Relaxed structures from a DFT study of these cases:
- a 2-atom Sn cluster on W(110)
- a single Sn adatom on W(110)
- a 3-atom Sn cluster on W(110)
- a 4-atom Sn cluster on W(110)
- a 5-atom Sn cluster on W(110)
- a 6-atom Sn cluster on W(110)

They can include metastable forms and reference structures, such as a clean host or a free molecule. Learned potentials proposed many of the starting structures, and made any amorphous part.

A slab (Sn4W96), relaxed in r2SCAN+rVV10 with the first 48 atoms held:
100
Lattice="10.9521 -7.7443 0 7.3014 10.3257 0 0 0 25.2" pbc="T T F"
W 7.301 -5.163 2
W 10.039 -5.163 2
W 3.651 -2.581 2
W 6.389 -2.581 2
W 9.127 -2.581 2
W 11.865 -2.581 2
W 0 0 2
W 2.738 0 2
W 5.476 0 2
W 8.214 0 2
W 10.952 0 2
W 13.69 0 2
W 1.825 2.581 2
W 4.563 2.581 2
W 7.301 2.581 2
W 10.039 2.581 2
W 12.778 2.581 2
W 15.516 2.581 2
W 3.651 5.163 2
W 6.389 5.163 2
W 9.127 5.163 2
W 11.865 5.163 2
W 5.476 7.744 2
W 8.214 7.744 2
W 9.127 -6.454 4.236
W 5.476 -3.872 4.236
W 8.214 -3.872 4.236
W 10.952 -3.872 4.236
W 1.825 -1.291 4.236
W 4.563 -1.291 4.236
W 7.301 -1.291 4.236
W 10.039 -1.291 4.236
W 12.778 -1.291 4.236
W 0.913 1.291 4.236
W 3.651 1.291 4.236
W 6.389 1.291 4.236
W 9.127 1.291 4.236
W 11.865 1.291 4.236
W 14.603 1.291 4.236
W 2.738 3.872 4.236
W 5.476 3.872 4.236
W 8.214 3.872 4.236
W 10.952 3.872 4.236
W 13.69 3.872 4.236
W 4.563 6.454 4.236
W 7.301 6.454 4.236
W 10.039 6.454 4.236
W 6.389 9.035 4.236
W 11.852 -2.59 6.45
W 10.957 -7.729 6.469
W 7.303 -5.162 6.483
W 10.043 -5.148 6.45
W 6.384 -2.581 6.475
W 9.116 -2.574 6.473
W 14.59 -2.591 6.469
W 2.745 -0.003 6.475
W 5.479 -0.002 6.477
W 8.213 0.004 6.475
W 10.951 -0.001 6.483
W 13.694 -0.003 6.476
W 1.833 2.576 6.475
W 4.569 2.576 6.475
W 7.305 2.583 6.478
W 10.047 2.58 6.485
W 12.784 2.576 6.495
W 15.52 2.579 6.476
W 6.383 5.165 6.488
W 9.121 5.167 6.489
W 11.868 5.156 6.485
W 5.477 7.744 6.493
W 8.21 7.749 6.488
W 10.952 7.741 6.479
W 8.197 -3.855 8.637
W 10.948 -3.869 8.603
W 1.839 -1.297 8.64
W 4.568 -1.295 8.638
W 7.291 -1.283 8.644
W 10.018 -1.281 8.637
W 0.928 1.282 8.625
W 3.666 1.28 8.642
W 6.394 1.288 8.638
W 9.133 1.29 8.638
W 2.751 3.861 8.625
W 5.486 3.862 8.64
W 8.211 3.879 8.643
W 10.97 3.859 8.647
W 12.78 6.448 8.638
W 10.032 6.454 8.643
W 9.166 -6.39 8.651
W 15.465 -1.356 8.688
W 12.731 -1.349 8.651
W 11.862 1.286 8.687
W 14.607 1.288 8.677
W 17.386 1.36 8.688
W 13.694 3.876 8.686
W 7.304 6.452 8.71
Sn 13.53 -0.214 10.947
Sn 15.664 2.803 10.947
Sn 5.777 7.532 10.943
Sn 15.109 0.931 13.11

A slab (Sn4W96), relaxed in RPBE with the first 48 atoms held:
100
Lattice="11.0765 -7.8323 0 7.3843 10.443 0 0 0 25.4863" pbc="T T F"
W 7.384 -5.222 2.023
W 10.153 -5.222 2.023
W 3.692 -2.61 2.023
W 6.462 -2.61 2.023
W 9.231 -2.61 2.023
W 12 -2.61 2.023
W 0 0 2.023
W 2.769 0 2.023
W 5.538 0 2.023
W 8.307 0 2.023
W 11.076 0 2.023
W 13.846 0 2.023
W 1.846 2.61 2.023
W 4.615 2.61 2.023
W 7.384 2.61 2.023
W 10.153 2.61 2.023
W 12.923 2.61 2.023
W 15.692 2.61 2.023
W 3.693 5.222 2.023
W 6.462 5.222 2.023
W 9.231 5.222 2.023
W 12 5.222 2.023
W 5.538 7.832 2.023
W 8.307 7.832 2.023
W 9.231 -6.527 4.284
W 5.538 -3.916 4.284
W 8.307 -3.916 4.284
W 11.076 -3.916 4.284
W 1.846 -1.306 4.284
W 4.615 -1.306 4.284
W 7.384 -1.306 4.284
W 10.153 -1.306 4.284
W 12.923 -1.306 4.284
W 0.923 1.306 4.284
W 3.692 1.306 4.284
W 6.462 1.306 4.284
W 9.231 1.306 4.284
W 12 1.306 4.284
W 14.769 1.306 4.284
W 2.769 3.916 4.284
W 5.538 3.916 4.284
W 8.307 3.916 4.284
W 11.076 3.916 4.284
W 13.846 3.916 4.284
W 4.615 6.527 4.284
W 7.384 6.527 4.284
W 10.153 6.527 4.284
W 6.462 9.138 4.284
W 11.076 -7.827 6.548
W 2.771 -0.008 6.549
W 11.075 0.008 6.549
W 13.846 -0.005 6.548
W 16.614 0.002 6.548
W 10.163 2.623 6.527
W 12.928 2.608 6.549
W 15.692 2.609 6.548
W 6.465 5.229 6.53
W 9.23 5.224 6.548
W 12 5.219 6.547
W 14.765 5.214 6.53
W 8.302 7.835 6.549
W 11.067 7.82 6.527
W 10.152 -5.219 6.556
W 6.455 -2.616 6.553
W 9.228 -2.602 6.57
W 11.996 -2.613 6.571
W 5.545 0.002 6.571
W 8.301 -0.001 6.571
W 1.85 2.613 6.57
W 4.617 2.602 6.57
W 7.39 2.616 6.553
W 3.694 5.219 6.556
W 11.986 -6.523 8.729
W 8.257 -3.963 8.741
W 4.581 -1.363 8.74
W 12.936 -1.309 8.729
W 15.694 -1.292 8.726
W 12.02 1.308 8.723
W 14.773 1.305 8.729
W 17.534 1.306 8.729
W 9.265 1.363 8.74
W 8.319 3.935 8.725
W 11.077 3.907 8.718
W 13.854 3.916 8.72
W 16.612 3.903 8.726
W 5.588 3.963 8.741
W 7.376 6.527 8.72
W 10.153 6.536 8.719
W 12.911 6.508 8.725
W 9.21 9.135 8.723
W 11.079 -3.908 8.783
W 7.346 -1.357 8.815
W 10.19 -1.241 8.779
W 3.656 1.241 8.779
W 6.5 1.357 8.815
W 2.767 3.908 8.783
Sn 9.241 -2.769 11.085
Sn 4.604 2.77 11.085
Sn 5.365 -0.208 11.184
Sn 8.48 0.208 11.184

A slab (Sn4W96), relaxed in PBEsol with the first 48 atoms held:
100
Lattice="10.9275 -7.7269 0 7.285 10.3025 0 0 0 25.1433" pbc="T T F"
W 7.285 -5.151 1.995
W 10.017 -5.151 1.995
W 3.643 -2.575 1.995
W 6.375 -2.575 1.995
W 9.106 -2.575 1.995
W 11.838 -2.575 1.995
W 0 0 1.995
W 2.732 0 1.995
W 5.464 0 1.995
W 8.195 0 1.995
W 10.927 0 1.995
W 13.659 0 1.995
W 1.821 2.575 1.995
W 4.553 2.575 1.995
W 7.285 2.575 1.995
W 10.017 2.575 1.995
W 12.749 2.575 1.995
W 15.481 2.575 1.995
W 3.643 5.151 1.995
W 6.375 5.151 1.995
W 9.106 5.151 1.995
W 11.838 5.151 1.995
W 5.464 7.727 1.995
W 8.195 7.727 1.995
W 9.106 -6.439 4.227
W 5.464 -3.863 4.227
W 8.195 -3.863 4.227
W 10.927 -3.863 4.227
W 1.821 -1.288 4.227
W 4.553 -1.288 4.227
W 7.285 -1.288 4.227
W 10.017 -1.288 4.227
W 12.749 -1.288 4.227
W 0.911 1.288 4.227
W 3.643 1.288 4.227
W 6.375 1.288 4.227
W 9.106 1.288 4.227
W 11.838 1.288 4.227
W 14.57 1.288 4.227
W 2.732 3.863 4.227
W 5.464 3.863 4.227
W 8.195 3.863 4.227
W 10.927 3.863 4.227
W 13.659 3.863 4.227
W 4.553 6.439 4.227
W 7.285 6.44 4.227
W 10.017 6.44 4.227
W 6.375 9.015 4.227
W 10.027 2.589 6.436
W 14.566 5.143 6.439
W 6.378 5.16 6.439
W 10.917 7.714 6.436
W 10.927 -7.722 6.456
W 10.016 -5.149 6.465
W 6.368 -2.581 6.46
W 9.105 -2.568 6.476
W 11.835 -2.578 6.478
W 2.732 -0.008 6.457
W 5.469 0.001 6.476
W 8.19 -0.001 6.476
W 10.927 0.008 6.456
W 13.66 -0.004 6.456
W 16.39 0.002 6.456
W 1.824 2.579 6.478
W 4.554 2.568 6.477
W 7.291 2.581 6.46
W 12.754 2.573 6.457
W 15.481 2.574 6.456
W 3.644 5.149 6.465
W 11.838 5.148 6.455
W 9.106 5.155 6.455
W 8.19 7.729 6.457
W 11.824 -6.434 8.61
W 8.144 -3.912 8.621
W 4.517 -1.347 8.621
W 12.763 -1.293 8.61
W 15.483 -1.274 8.608
W 9.142 1.347 8.621
W 11.861 1.29 8.606
W 14.575 1.287 8.612
W 17.297 1.288 8.612
W 16.389 3.85 8.607
W 5.516 3.912 8.621
W 8.207 3.884 8.606
W 10.928 3.855 8.602
W 13.667 3.862 8.603
W 7.277 6.441 8.604
W 10.016 6.448 8.602
W 12.737 6.419 8.606
W 9.083 9.012 8.606
W 10.928 -3.854 8.67
W 7.245 -1.34 8.687
W 10.056 -1.22 8.656
W 3.604 1.22 8.655
W 6.414 1.34 8.687
W 2.732 3.854 8.67
Sn 9.102 -2.706 10.893
Sn 4.557 2.706 10.892
Sn 5.31 -0.189 10.995
Sn 8.349 0.189 10.995

A slab (Sn4W96), relaxed in RPBE with the first 48 atoms held:
100
Lattice="11.0765 -7.8323 0 7.3843 10.443 0 0 0 25.4863" pbc="T T F"
W 7.384 -5.222 2.023
W 10.153 -5.222 2.023
W 3.692 -2.61 2.023
W 6.462 -2.61 2.023
W 9.231 -2.61 2.023
W 12 -2.61 2.023
W 0 0 2.023
W 2.769 0 2.023
W 5.538 0 2.023
W 8.307 0 2.023
W 11.076 0 2.023
W 13.846 0 2.023
W 1.846 2.61 2.023
W 4.615 2.61 2.023
W 7.384 2.61 2.023
W 10.153 2.61 2.023
W 12.923 2.61 2.023
W 15.692 2.61 2.023
W 3.693 5.222 2.023
W 6.462 5.222 2.023
W 9.231 5.222 2.023
W 12 5.222 2.023
W 5.538 7.832 2.023
W 8.307 7.832 2.023
W 9.231 -6.527 4.284
W 5.538 -3.916 4.284
W 8.307 -3.916 4.284
W 11.076 -3.916 4.284
W 1.846 -1.306 4.284
W 4.615 -1.306 4.284
W 7.384 -1.306 4.284
W 10.153 -1.306 4.284
W 12.923 -1.306 4.284
W 0.923 1.306 4.284
W 3.692 1.306 4.284
W 6.462 1.306 4.284
W 9.231 1.306 4.284
W 12 1.306 4.284
W 14.769 1.306 4.284
W 2.769 3.916 4.284
W 5.538 3.916 4.284
W 8.307 3.916 4.284
W 11.076 3.916 4.284
W 13.846 3.916 4.284
W 4.615 6.527 4.284
W 7.384 6.527 4.284
W 10.153 6.527 4.284
W 6.462 9.138 4.284
W 11.08 -7.816 6.542
W 10.158 -5.207 6.523
W 6.457 -2.611 6.548
W 9.22 -2.604 6.546
W 11.987 -2.619 6.523
W 14.754 -2.619 6.542
W 2.776 -0.003 6.548
W 5.541 -0.002 6.549
W 8.307 0.004 6.548
W 13.85 -0.004 6.549
W 1.854 2.605 6.549
W 4.62 2.606 6.548
W 15.697 2.608 6.549
W 7.386 -5.221 6.557
W 11.077 -0.002 6.557
W 7.388 2.612 6.551
W 10.162 2.609 6.558
W 12.931 2.605 6.569
W 6.454 5.224 6.562
W 9.223 5.227 6.564
W 12.004 5.214 6.558
W 5.538 7.833 6.567
W 8.303 7.838 6.562
W 11.076 7.829 6.551
W 9.268 -6.468 8.748
W 8.293 -3.9 8.728
W 11.073 -3.914 8.692
W 12.879 -1.36 8.748
W 1.859 -1.308 8.731
W 4.62 -1.309 8.729
W 7.375 -1.299 8.735
W 10.134 -1.297 8.728
W 0.936 1.296 8.716
W 3.705 1.296 8.732
W 6.466 1.302 8.729
W 9.238 1.303 8.729
W 2.782 3.907 8.716
W 5.545 3.905 8.731
W 8.303 3.922 8.735
W 11.094 3.904 8.739
W 10.146 6.529 8.735
W 12.927 6.52 8.729
W 15.644 -1.37 8.783
W 11.997 1.303 8.78
W 14.771 1.304 8.771
W 13.847 3.92 8.779
W 7.39 6.523 8.802
W 6.507 9.204 8.783
Sn 13.674 -0.224 11.097
Sn 15.846 2.849 11.098
Sn 5.858 7.607 11.088
Sn 15.286 0.937 13.306

A slab (Sn4W96), relaxed in PBEsol with the first 48 atoms held:
100
Lattice="10.9275 -7.7269 0 7.285 10.3025 0 0 0 25.1433" pbc="T T F"
W 7.285 -5.151 1.995
W 10.017 -5.151 1.995
W 3.643 -2.575 1.995
W 6.375 -2.575 1.995
W 9.106 -2.575 1.995
W 11.838 -2.575 1.995
W 0 0 1.995
W 2.732 0 1.995
W 5.464 0 1.995
W 8.195 0 1.995
W 10.927 0 1.995
W 13.659 0 1.995
W 1.821 2.575 1.995
W 4.553 2.575 1.995
W 7.285 2.575 1.995
W 10.017 2.575 1.995
W 12.749 2.575 1.995
W 15.481 2.575 1.995
W 3.643 5.151 1.995
W 6.375 5.151 1.995
W 9.106 5.151 1.995
W 11.838 5.151 1.995
W 5.464 7.727 1.995
W 8.195 7.727 1.995
W 9.106 -6.439 4.227
W 5.464 -3.863 4.227
W 8.195 -3.863 4.227
W 10.927 -3.863 4.227
W 1.821 -1.288 4.227
W 4.553 -1.288 4.227
W 7.285 -1.288 4.227
W 10.017 -1.288 4.227
W 12.749 -1.288 4.227
W 0.911 1.288 4.227
W 3.643 1.288 4.227
W 6.375 1.288 4.227
W 9.106 1.288 4.227
W 11.838 1.288 4.227
W 14.57 1.288 4.227
W 2.732 3.863 4.227
W 5.464 3.863 4.227
W 8.195 3.863 4.227
W 10.927 3.863 4.227
W 13.659 3.863 4.227
W 4.553 6.439 4.227
W 7.285 6.44 4.227
W 10.017 6.44 4.227
W 6.375 9.015 4.227
W 10.931 -7.711 6.449
W 10.021 -5.136 6.431
W 11.825 -2.585 6.431
W 14.556 -2.584 6.449
W 7.286 -5.151 6.465
W 6.37 -2.576 6.456
W 9.096 -2.569 6.455
W 2.737 -0.003 6.457
W 5.466 -0.002 6.457
W 8.195 0.004 6.456
W 10.928 -0.001 6.465
W 13.662 -0.004 6.454
W 1.829 2.57 6.459
W 4.558 2.572 6.457
W 7.289 2.577 6.459
W 10.025 2.575 6.467
W 12.756 2.571 6.478
W 15.486 2.574 6.454
W 11.842 5.144 6.466
W 6.369 5.154 6.47
W 9.1 5.156 6.472
W 5.464 7.727 6.473
W 8.191 7.731 6.471
W 10.927 7.723 6.459
W 9.143 -6.378 8.623
W 10.925 -3.861 8.576
W 8.181 -3.847 8.613
W 1.835 -1.291 8.615
W 4.558 -1.29 8.611
W 7.276 -1.281 8.616
W 9.997 -1.279 8.613
W 12.704 -1.343 8.623
W 0.924 1.278 8.601
W 3.655 1.279 8.615
W 6.378 1.284 8.611
W 9.113 1.286 8.612
W 14.572 1.286 8.643
W 2.746 3.854 8.601
W 5.471 3.852 8.615
W 8.192 3.869 8.619
W 10.944 3.852 8.623
W 10.011 6.441 8.619
W 12.753 6.433 8.612
W 11.835 1.285 8.664
W 13.661 3.868 8.664
W 4.506 6.374 8.658
W 7.292 6.434 8.684
W 6.42 9.081 8.658
Sn 13.499 -0.201 10.916
Sn 15.617 2.794 10.917
Sn 5.772 7.509 10.913
Sn 15.082 0.925 13.077

A slab (Sn5W96), relaxed in r2SCAN+rVV10 with the first 48 atoms held:
101
Lattice="10.9521 -7.7443 0 7.3014 10.3257 0 0 0 25.2" pbc="T T F"
W 7.301 -5.163 2
W 10.039 -5.163 2
W 3.651 -2.581 2
W 6.389 -2.581 2
W 9.127 -2.581 2
W 11.865 -2.581 2
W 0 0 2
W 2.738 0 2
W 5.476 0 2
W 8.214 0 2
W 10.952 0 2
W 13.69 0 2
W 1.825 2.581 2
W 4.563 2.581 2
W 7.301 2.581 2
W 10.039 2.581 2
W 12.778 2.581 2
W 15.516 2.581 2
W 3.651 5.163 2
W 6.389 5.163 2
W 9.127 5.163 2
W 11.865 5.163 2
W 5.476 7.744 2
W 8.214 7.744 2
W 9.127 -6.454 4.236
W 5.476 -3.872 4.236
W 8.214 -3.872 4.236
W 10.952 -3.872 4.236
W 1.825 -1.291 4.236
W 4.563 -1.291 4.236
W 7.301 -1.291 4.236
W 10.039 -1.291 4.236
W 12.778 -1.291 4.236
W 0.913 1.291 4.236
W 3.651 1.291 4.236
W 6.389 1.291 4.236
W 9.127 1.291 4.236
W 11.865 1.291 4.236
W 14.603 1.291 4.236
W 2.738 3.872 4.236
W 5.476 3.872 4.236
W 8.214 3.872 4.236
W 10.952 3.872 4.236
W 13.69 3.872 4.236
W 4.563 6.454 4.236
W 7.301 6.454 4.236
W 10.039 6.454 4.236
W 6.389 9.035 4.236
W 13.68 -0.012 6.45
W 10.95 -7.742 6.505
W 7.307 -5.163 6.499
W 10.042 -5.166 6.483
W 3.649 -2.58 6.5
W 6.387 -2.586 6.495
W 9.134 -2.575 6.47
W 11.871 -2.571 6.451
W 2.73 -0.004 6.497
W 5.475 0 6.483
W 8.209 0 6.473
W 10.943 0.005 6.476
W 16.416 -0.009 6.464
W 1.833 2.589 6.473
W 4.57 2.588 6.457
W 7.304 2.581 6.475
W 10.038 2.583 6.474
W 12.773 2.571 6.466
W 15.518 2.582 6.477
W 3.657 5.161 6.474
W 6.394 5.161 6.474
W 9.13 5.163 6.478
W 11.872 5.163 6.489
W 8.203 7.747 6.483
W 11.007 -3.807 8.628
W 7.291 -1.285 8.635
W 10.03 -1.272 8.632
W 12.773 -1.285 8.618
W 14.549 1.22 8.62
W 6.4 1.285 8.636
W 9.12 1.297 8.64
W 11.845 1.297 8.638
W 3.686 1.362 8.642
W 2.756 3.891 8.633
W 5.484 3.858 8.631
W 8.216 3.872 8.638
W 10.948 3.865 8.637
W 4.572 6.44 8.633
W 7.299 6.443 8.634
W 10.046 6.438 8.641
W 11.901 -6.395 8.716
W 8.264 -3.827 8.681
W 4.557 -1.306 8.692
W 17.292 1.245 8.684
W 13.662 3.812 8.672
W 16.429 3.867 8.712
W 12.78 6.449 8.693
W 9.075 8.982 8.696
Sn 2.997 0.007 10.932
Sn 7.154 -5.06 11.005
Sn 10.208 -4.889 11.033
Sn 15.164 2.334 11.055
Sn 7.308 10.176 11.061

A slab (Sn5W96), relaxed in r2SCAN+rVV10 with the first 48 atoms held:
101
Lattice="10.9521 -7.7443 0 7.3014 10.3257 0 0 0 25.2" pbc="T T F"
W 7.301 -5.163 2
W 10.039 -5.163 2
W 3.651 -2.581 2
W 6.389 -2.581 2
W 9.127 -2.581 2
W 11.865 -2.581 2
W 0 0 2
W 2.738 0 2
W 5.476 0 2
W 8.214 0 2
W 10.952 0 2
W 13.69 0 2
W 1.825 2.581 2
W 4.563 2.581 2
W 7.301 2.581 2
W 10.039 2.581 2
W 12.778 2.581 2
W 15.516 2.581 2
W 3.651 5.163 2
W 6.389 5.163 2
W 9.127 5.163 2
W 11.865 5.163 2
W 5.476 7.744 2
W 8.214 7.744 2
W 9.127 -6.454 4.236
W 5.476 -3.872 4.236
W 8.214 -3.872 4.236
W 10.952 -3.872 4.236
W 1.825 -1.291 4.236
W 4.563 -1.291 4.236
W 7.301 -1.291 4.236
W 10.039 -1.291 4.236
W 12.778 -1.291 4.236
W 0.913 1.291 4.236
W 3.651 1.291 4.236
W 6.389 1.291 4.236
W 9.127 1.291 4.236
W 11.865 1.291 4.236
W 14.603 1.291 4.236
W 2.738 3.872 4.236
W 5.476 3.872 4.236
W 8.214 3.872 4.236
W 10.952 3.872 4.236
W 13.69 3.872 4.236
W 4.563 6.454 4.236
W 7.301 6.454 4.236
W 10.039 6.454 4.236
W 6.389 9.035 4.236
W 14.595 5.152 6.444
W 10.035 -5.168 6.47
W 12.777 -5.159 6.491
W 3.646 -2.576 6.474
W 6.386 -2.588 6.47
W 9.127 -2.581 6.479
W 11.863 -2.583 6.498
W 14.597 -2.579 6.494
W 0.006 -0.003 6.474
W 2.74 0.003 6.477
W 5.48 0.001 6.491
W 8.213 -0.002 6.498
W 10.95 -0.003 6.465
W 13.692 0.008 6.468
W 4.565 2.583 6.491
W 7.306 2.577 6.494
W 10.046 2.586 6.468
W 12.784 2.591 6.455
W 15.524 2.578 6.476
W 6.387 5.16 6.48
W 9.126 5.162 6.481
W 11.858 5.17 6.476
W 5.475 7.744 6.481
W 8.213 7.743 6.477
W 8.163 -3.945 8.62
W 1.825 -1.291 8.639
W 4.551 -1.283 8.641
W 15.515 -1.277 8.643
W 0.924 1.281 8.641
W 3.656 1.299 8.641
W 11.88 1.313 8.613
W 5.476 3.872 8.643
W 8.227 3.876 8.643
W 13.727 3.925 8.638
W 16.451 3.85 8.631
W 7.296 6.446 8.638
W 10.028 6.458 8.64
W 12.749 6.468 8.631
W 6.397 9.026 8.64
W 10.903 -3.928 8.679
W 7.265 -1.355 8.68
W 10.042 -1.287 8.697
W 12.806 -1.236 8.68
W 6.39 1.296 8.693
W 9.169 1.335 8.68
W 14.621 1.292 8.675
W 2.743 3.875 8.693
W 10.947 3.89 8.675
Sn 12.842 2.67 10.929
Sn 8.941 -2.844 11.029
Sn 12.026 -2.717 11.001
Sn 8.032 0.107 11.001
Sn 11.085 0.189 11.098

A slab (Sn5W96), relaxed in r2SCAN+rVV10 with the first 48 atoms held:
101
Lattice="10.9521 -7.7443 0 7.3014 10.3257 0 0 0 25.2" pbc="T T F"
W 7.301 -5.163 2
W 10.039 -5.163 2
W 3.651 -2.581 2
W 6.389 -2.581 2
W 9.127 -2.581 2
W 11.865 -2.581 2
W 0 0 2
W 2.738 0 2
W 5.476 0 2
W 8.214 0 2
W 10.952 0 2
W 13.69 0 2
W 1.825 2.581 2
W 4.563 2.581 2
W 7.301 2.581 2
W 10.039 2.581 2
W 12.778 2.581 2
W 15.516 2.581 2
W 3.651 5.163 2
W 6.389 5.163 2
W 9.127 5.163 2
W 11.865 5.163 2
W 5.476 7.744 2
W 8.214 7.744 2
W 9.127 -6.454 4.236
W 5.476 -3.872 4.236
W 8.214 -3.872 4.236
W 10.952 -3.872 4.236
W 1.825 -1.291 4.236
W 4.563 -1.291 4.236
W 7.301 -1.291 4.236
W 10.039 -1.291 4.236
W 12.778 -1.291 4.236
W 0.913 1.291 4.236
W 3.651 1.291 4.236
W 6.389 1.291 4.236
W 9.127 1.291 4.236
W 11.865 1.291 4.236
W 14.603 1.291 4.236
W 2.738 3.872 4.236
W 5.476 3.872 4.236
W 8.214 3.872 4.236
W 10.952 3.872 4.236
W 13.69 3.872 4.236
W 4.563 6.454 4.236
W 7.301 6.454 4.236
W 10.039 6.454 4.236
W 6.389 9.035 4.236
W 2.749 0.016 6.44
W 4.552 2.565 6.44
W 10.034 -5.159 6.475
W 12.766 -5.154 6.472
W 3.655 -2.571 6.467
W 6.394 -2.585 6.476
W 9.127 -2.581 6.474
W 11.859 -2.577 6.475
W 0.009 0.008 6.467
W 5.488 -0.008 6.472
W 8.22 -0.004 6.475
W 10.955 0.003 6.475
W 13.698 -0.002 6.495
W 7.293 2.573 6.467
W 10.034 2.588 6.495
W 12.778 2.581 6.491
W 15.521 2.575 6.495
W 3.646 5.152 6.467
W 6.391 5.166 6.482
W 9.123 5.165 6.502
W 11.857 5.165 6.495
W 14.6 5.159 6.475
W 5.479 7.742 6.502
W 8.211 7.741 6.482
W 9.125 -6.446 8.642
W 11.846 -6.437 8.624
W 5.483 -3.871 8.642
W 8.214 -3.872 8.635
W 10.937 -3.862 8.645
W 13.668 -3.86 8.624
W 4.586 -1.303 8.624
W 7.316 -1.301 8.645
W 10.039 -1.291 8.635
W 12.77 -1.292 8.642
W 1.872 -1.224 8.62
W 3.651 1.291 8.593
W 6.408 1.274 8.624
W 9.128 1.284 8.642
W 11.867 1.294 8.642
W 5.429 3.806 8.619
W 13.688 3.869 8.642
W 14.6 1.293 8.702
W 8.163 3.822 8.698
W 10.955 3.87 8.701
W 4.533 6.389 8.698
W 7.301 6.454 8.72
W 10.069 6.518 8.698
W 6.44 9.085 8.698
Sn 16.259 0.119 10.987
Sn 6.126 4.79 10.995
Sn 9.295 5.044 10.988
Sn 8.478 8.115 10.995
Sn 7.295 6.458 13.078

A slab (Sn5W96), relaxed in r2SCAN+rVV10 with the first 48 atoms held:
101
Lattice="10.9521 -7.7443 0 7.3014 10.3257 0 0 0 25.2" pbc="T T F"
W 7.301 -5.163 2
W 10.039 -5.163 2
W 3.651 -2.581 2
W 6.389 -2.581 2
W 9.127 -2.581 2
W 11.865 -2.581 2
W 0 0 2
W 2.738 0 2
W 5.476 0 2
W 8.214 0 2
W 10.952 0 2
W 13.69 0 2
W 1.825 2.581 2
W 4.563 2.581 2
W 7.301 2.581 2
W 10.039 2.581 2
W 12.778 2.581 2
W 15.516 2.581 2
W 3.651 5.163 2
W 6.389 5.163 2
W 9.127 5.163 2
W 11.865 5.163 2
W 5.476 7.744 2
W 8.214 7.744 2
W 9.127 -6.454 4.236
W 5.476 -3.872 4.236
W 8.214 -3.872 4.236
W 10.952 -3.872 4.236
W 1.825 -1.291 4.236
W 4.563 -1.291 4.236
W 7.301 -1.291 4.236
W 10.039 -1.291 4.236
W 12.778 -1.291 4.236
W 0.913 1.291 4.236
W 3.651 1.291 4.236
W 6.389 1.291 4.236
W 9.127 1.291 4.236
W 11.865 1.291 4.236
W 14.603 1.291 4.236
W 2.738 3.872 4.236
W 5.476 3.872 4.236
W 8.214 3.872 4.236
W 10.952 3.872 4.236
W 13.69 3.872 4.236
W 4.563 6.454 4.236
W 7.301 6.454 4.236
W 10.039 6.454 4.236
W 6.389 9.035 4.236
W 3.661 5.179 6.441
W 5.464 7.729 6.441
W 7.31 -5.166 6.495
W 10.044 -5.166 6.501
W 3.646 -2.576 6.495
W 6.386 -2.58 6.491
W 9.132 -2.588 6.495
W 11.873 -2.574 6.468
W 0.002 0.003 6.481
W 2.736 0.002 6.5
W 5.47 0.003 6.495
W 8.211 -0.003 6.476
W 10.947 0.003 6.475
W 13.678 0.008 6.473
W 1.823 2.578 6.481
W 4.568 2.593 6.466
W 7.308 2.578 6.475
W 10.04 2.581 6.474
W 12.773 2.585 6.476
W 15.511 2.571 6.469
W 6.4 5.155 6.472
W 9.132 5.158 6.475
W 11.867 5.166 6.476
W 8.205 7.736 6.466
W 5.477 -3.868 8.642
W 7.298 -1.293 8.642
W 10.038 -1.285 8.64
W 12.759 -1.274 8.626
W 6.396 1.292 8.643
W 9.127 1.29 8.635
W 11.85 1.301 8.644
W 14.581 1.302 8.626
W 2.784 3.937 8.624
W 5.498 3.86 8.623
W 8.228 3.862 8.644
W 10.953 3.872 8.635
W 13.685 3.872 8.64
W 7.32 6.437 8.623
W 10.04 6.446 8.643
W 4.563 6.454 8.593
W 6.343 8.97 8.624
W 8.21 -3.869 8.692
W 11 -3.826 8.702
W 4.566 -1.293 8.707
W 0.914 1.29 8.715
W 3.685 1.358 8.691
W 16.401 3.811 8.702
W 9.075 8.98 8.691
Sn 9.855 -5.033 10.999
Sn 12.997 -4.785 10.996
Sn 2.928 -0.135 10.961
Sn 17.97 2.248 10.996
Sn 1.134 1.135 13.086
